Relaxed surfaces of Hf5Ba3O13 (Pmma)

Miller indices refer to the conventional cell with roughly a = 4.1 Å, b = 4.1 Å, c = 35.2 Å. A slab's termination, or an adsorbate's site, needn't be the most stable one. Unless it was free, the lattice is the bulk crystal's, which may come from another functional.

A (001) slab (6 Ba, 10 Hf and 26 O atoms), relaxed in r2SCAN:
42
Lattice="4.1305 0 0 0 4.137 0 0 0 49.0805" pbc="T T F"
O 0 1.034 8.245
O 2.065 3.103 8.237
Hf 0 3.103 8.299
Ba 2.065 1.034 10.192
O 0 3.103 10.274
O 0 1.034 12.381
Hf 0 3.103 12.398
O 2.065 3.103 12.387
Ba 2.065 1.034 14.464
O 0 3.103 14.477
O 0 1.034 16.542
Hf 0 3.103 16.579
O 2.065 3.103 16.611
Ba 2.065 1.034 18.675
O 0 3.103 18.679
O 0 1.034 20.515
Hf 0 3.103 20.772
O 2.065 3.103 21.118
O 0 3.103 22.882
Hf 2.065 3.103 23.285
O 2.065 1.034 23.715
O 2.065 3.103 25.366
Hf 2.065 1.034 25.796
O 0 1.034 26.198
O 2.065 1.034 27.962
Hf 0 1.034 28.308
O 0 3.103 28.565
O 0 1.034 30.402
Ba 2.065 3.103 30.405
Hf 0 1.034 32.502
O 2.065 1.034 32.47
O 0 3.103 32.538
O 0 1.034 34.604
Ba 2.065 3.103 34.617
Hf 0 1.034 36.683
O 2.065 1.034 36.693
O 0 3.103 36.699
O 0 1.034 38.807
Ba 2.065 3.103 38.889
Hf 0 1.034 40.781
O 2.065 1.034 40.843
O 0 3.103 40.835
